Relaxed structures from a DFT study of the reaction SiH2(g) + H* → SiH3* (insertion in a surface bond) at a surface Si atom on H-covered Si0.75Ge0.25(001)-2×1, strained to the lattice of Si (−1.0%)

They can include metastable forms and reference structures, such as a clean host or a free molecule. Learned potentials proposed many of the starting structures, and made any amorphous part.

A slab (Ge27H50Si86), relaxed in r2SCAN+rVV10 with the first 64 atoms held:
163
Lattice="15.3748 0 0 0 15.3748 0 0 0 27.5" pbc="T T F"
H 1.922 0.796 6.033
H 5.766 0.796 6.033
H 9.609 0.796 6.033
H 13.453 0.758 6
H 1.922 3.047 6.033
H 5.766 3.047 6.033
H 9.609 3.047 6.033
H 13.453 3.085 6
H 1.922 4.64 6.033
H 5.766 4.64 6.033
H 9.609 4.602 6
H 13.453 4.602 6
H 1.922 6.891 6.033
H 5.766 6.891 6.033
H 9.609 6.929 6
H 13.453 6.929 6
H 1.922 8.446 6
H 5.766 8.483 6.033
H 9.609 8.483 6.033
H 13.453 8.483 6.033
H 5.766 10.735 6.033
H 9.609 10.735 6.033
H 13.453 10.735 6.033
H 1.922 10.773 6
H 1.922 12.327 6.033
H 5.766 12.327 6.033
H 9.609 12.327 6.033
H 13.453 12.327 6.033
H 1.922 14.579 6.033
H 5.766 14.579 6.033
H 9.609 14.579 6.033
H 13.453 14.579 6.033
Si 1.922 1.922 7.009
Si 5.766 1.922 7.009
Si 9.609 1.922 7.009
Ge 13.453 1.922 7.009
Si 1.922 5.766 7.009
Si 5.766 5.766 7.009
Ge 9.609 5.766 7.009
Ge 13.453 5.766 7.009
Ge 1.922 9.609 7.009
Si 5.766 9.609 7.009
Si 9.609 9.609 7.009
Si 13.453 9.609 7.009
Si 1.922 13.453 7.009
Si 5.766 13.453 7.009
Si 9.609 13.453 7.009
Si 13.453 13.453 7.009
Si 0 1.922 8.391
Ge 3.844 1.922 8.391
Si 7.687 1.922 8.391
Si 11.531 1.922 8.391
Ge 0 5.766 8.391
Si 3.844 5.766 8.391
Si 7.687 5.766 8.391
Si 11.531 5.766 8.391
Si 0 9.609 8.391
Si 3.844 9.609 8.391
Si 7.687 9.609 8.391
Si 11.531 9.609 8.391
Ge 0 13.453 8.391
Ge 3.844 13.453 8.391
Si 7.687 13.453 8.391
Si 11.531 13.453 8.391
Si 7.633 3.847 9.74
Si 11.577 3.843 9.738
Si 7.681 11.53 9.741
Si 11.547 11.531 9.74
Si 7.658 0 9.76
Ge 11.563 -0.001 9.793
Si 15.347 0.025 9.779
Si 15.345 3.818 9.776
Si 3.859 3.868 9.77
Si 0.005 7.713 9.764
Si 3.864 7.69 9.752
Ge 7.651 7.686 9.794
Ge 11.546 7.689 9.78
Si 3.856 11.508 9.763
Si 15.371 11.505 9.765
Ge 3.873 15.371 9.842
Si 9.614 11.53 11.045
Si 1.883 0.006 11.107
Si 1.914 3.844 11.063
Ge 9.605 3.846 11.06
Si 1.933 7.691 11.062
Si 9.607 7.693 11.124
Si 1.927 11.522 11.066
Si 9.578 15.372 11.083
Si 13.484 0.008 11.242
Si 5.755 3.849 11.182
Si 13.446 3.808 11.196
Si 5.724 7.688 11.211
Ge 13.495 7.713 11.246
Ge 5.775 11.55 11.213
Ge 13.457 11.534 11.216
Si 5.808 15.353 11.245
Si 1.909 1.938 12.4
Si 9.606 1.904 12.411
Si 1.905 5.765 12.385
Si 9.625 5.776 12.429
Si 1.923 9.605 12.397
Si 9.627 9.631 12.401
Si 1.921 13.443 12.395
Si 9.595 13.443 12.376
Ge 5.738 1.933 12.637
Si 13.42 1.921 12.627
Ge 5.729 5.762 12.641
Si 13.493 13.475 12.634
Ge 13.46 5.722 12.665
Ge 5.77 9.584 12.681
Si 13.461 9.63 12.687
Si 5.785 13.469 12.667
Ge 0.07 1.938 13.927
Si 11.417 1.921 13.892
Si 3.694 1.952 13.903
Si 0.132 5.763 13.917
Si 3.685 5.763 13.906
Si 11.416 5.762 13.93
Si 0.116 9.614 13.902
Si 3.707 9.58 13.92
Si 7.841 9.617 13.918
Si 11.432 9.615 13.905
Si 0.117 13.439 13.899
Si 7.813 13.435 13.899
Si 3.742 13.457 13.875
Ge 11.446 13.455 13.894
Ge 7.794 1.901 13.957
Ge 7.801 5.799 13.959
Si 10.823 0.018 15.142
Si 3.121 3.855 15.145
Si 0.698 7.693 15.129
Si 3.099 7.673 15.14
Si 10.845 7.699 15.136
Si 0.692 11.528 15.135
Si 8.415 11.534 15.136
Si 10.818 11.514 15.145
Si 0.687 15.346 15.142
Ge 3.127 0.002 15.155
Si 10.879 3.834 15.152
Si 0.723 3.873 15.173
Si 8.444 7.743 15.19
Ge 3.135 11.533 15.16
Si 8.424 15.319 15.16
Ge 8.445 3.844 15.254
H 11.383 0.014 16.526
H 11.478 3.811 16.519
H 3.696 3.856 16.523
H 0.143 7.692 16.515
H 3.637 7.661 16.532
H 11.408 7.716 16.52
H 0.137 11.528 16.521
H 7.863 11.548 16.523
H 11.365 11.527 16.534
H 0.142 15.331 16.531
H 0.177 3.887 16.562
H 3.7 11.552 16.587
H 7.887 15.292 16.552
H 3.698 15.37 16.58
H 7.901 3.833 16.69
Si 7.675 7.792 17.396
H 6.189 7.858 17.439
H 8.121 6.57 18.117
H 8.226 8.982 18.097

A slab (Ge27H50Si86), relaxed in r2SCAN+rVV10 with the first 64 atoms held:
163
Lattice="15.3748 0 0 0 15.3748 0 0 0 27.5" pbc="T T F"
H 1.922 0.796 6.033
H 5.766 0.796 6.033
H 9.609 0.796 6.033
H 13.453 0.758 6
H 1.922 3.047 6.033
H 5.766 3.047 6.033
H 9.609 3.047 6.033
H 13.453 3.085 6
H 1.922 4.64 6.033
H 5.766 4.64 6.033
H 9.609 4.602 6
H 13.453 4.602 6
H 1.922 6.891 6.033
H 5.766 6.891 6.033
H 9.609 6.929 6
H 13.453 6.929 6
H 1.922 8.446 6
H 5.766 8.483 6.033
H 9.609 8.483 6.033
H 13.453 8.483 6.033
H 5.766 10.735 6.033
H 9.609 10.735 6.033
H 13.453 10.735 6.033
H 1.922 10.773 6
H 1.922 12.327 6.033
H 5.766 12.327 6.033
H 9.609 12.327 6.033
H 13.453 12.327 6.033
H 1.922 14.579 6.033
H 5.766 14.579 6.033
H 9.609 14.579 6.033
H 13.453 14.579 6.033
Si 1.922 1.922 7.009
Si 5.766 1.922 7.009
Si 9.609 1.922 7.009
Ge 13.453 1.922 7.009
Si 1.922 5.766 7.009
Si 5.766 5.766 7.009
Ge 9.609 5.766 7.009
Ge 13.453 5.766 7.009
Ge 1.922 9.609 7.009
Si 5.766 9.609 7.009
Si 9.609 9.609 7.009
Si 13.453 9.609 7.009
Si 1.922 13.453 7.009
Si 5.766 13.453 7.009
Si 9.609 13.453 7.009
Si 13.453 13.453 7.009
Si 0 1.922 8.391
Ge 3.844 1.922 8.391
Si 7.687 1.922 8.391
Si 11.531 1.922 8.391
Ge 0 5.766 8.391
Si 3.844 5.766 8.391
Si 7.687 5.766 8.391
Si 11.531 5.766 8.391
Si 0 9.609 8.391
Si 3.844 9.609 8.391
Si 7.687 9.609 8.391
Si 11.531 9.609 8.391
Ge 0 13.453 8.391
Ge 3.844 13.453 8.391
Si 7.687 13.453 8.391
Si 11.531 13.453 8.391
Si 7.633 3.847 9.741
Si 11.577 3.843 9.738
Si 7.681 11.53 9.741
Si 11.547 11.531 9.74
Si 7.658 0 9.76
Ge 11.563 -0.001 9.793
Si 15.347 0.025 9.779
Si 15.345 3.818 9.776
Si 3.859 3.868 9.77
Si 0.005 7.713 9.764
Si 3.864 7.69 9.752
Ge 7.651 7.686 9.794
Ge 11.546 7.688 9.78
Si 3.856 11.508 9.763
Si 15.371 11.505 9.765
Ge 3.873 15.371 9.842
Si 9.614 11.531 11.045
Si 1.883 0.006 11.107
Si 1.914 3.844 11.063
Ge 9.605 3.846 11.06
Si 1.933 7.691 11.062
Si 9.607 7.693 11.124
Si 1.927 11.522 11.066
Si 9.578 15.372 11.083
Si 13.484 0.008 11.242
Si 5.755 3.849 11.182
Si 13.446 3.808 11.196
Si 5.724 7.688 11.211
Ge 13.495 7.713 11.246
Ge 5.775 11.55 11.213
Ge 13.457 11.534 11.216
Si 5.808 15.353 11.245
Si 1.908 1.938 12.4
Si 9.606 1.904 12.411
Si 1.904 5.765 12.385
Si 9.625 5.776 12.429
Si 1.923 9.605 12.397
Si 9.628 9.631 12.401
Si 1.921 13.443 12.395
Si 9.595 13.443 12.376
Ge 5.738 1.933 12.637
Si 13.42 1.921 12.627
Ge 5.729 5.762 12.641
Si 13.493 13.475 12.634
Ge 13.459 5.722 12.665
Ge 5.77 9.584 12.681
Si 13.461 9.63 12.687
Si 5.784 13.469 12.667
Ge 0.07 1.938 13.927
Si 11.417 1.921 13.892
Si 3.694 1.952 13.903
Si 0.131 5.763 13.917
Si 3.685 5.763 13.906
Si 11.416 5.762 13.93
Si 0.116 9.614 13.901
Si 3.707 9.579 13.92
Si 7.842 9.617 13.917
Si 11.432 9.614 13.906
Si 0.117 13.439 13.899
Si 7.813 13.435 13.899
Si 3.742 13.457 13.875
Ge 11.446 13.455 13.894
Ge 7.794 1.901 13.958
Ge 7.801 5.799 13.958
Si 10.823 0.018 15.142
Si 3.12 3.855 15.145
Si 0.696 7.693 15.128
Si 3.098 7.673 15.141
Si 10.847 7.699 15.138
Si 0.691 11.528 15.135
Si 8.415 11.534 15.136
Si 10.818 11.514 15.145
Si 0.687 15.346 15.142
Ge 3.127 0.002 15.155
Si 10.879 3.834 15.152
Si 0.723 3.873 15.173
Si 8.445 7.744 15.19
Ge 3.134 11.533 15.16
Si 8.424 15.319 15.16
Ge 8.445 3.844 15.254
H 11.383 0.014 16.526
H 11.478 3.811 16.519
H 3.695 3.856 16.523
H 0.141 7.692 16.514
H 3.634 7.661 16.533
H 11.411 7.716 16.521
H 0.137 11.528 16.521
H 7.863 11.546 16.523
H 11.364 11.526 16.534
H 0.141 15.331 16.531
H 0.176 3.887 16.562
H 3.699 11.553 16.588
H 7.887 15.292 16.553
H 3.698 15.37 16.58
H 7.901 3.834 16.69
Si 7.637 7.791 17.379
H 6.152 7.87 17.374
H 8.049 6.561 18.106
H 8.177 8.973 18.101
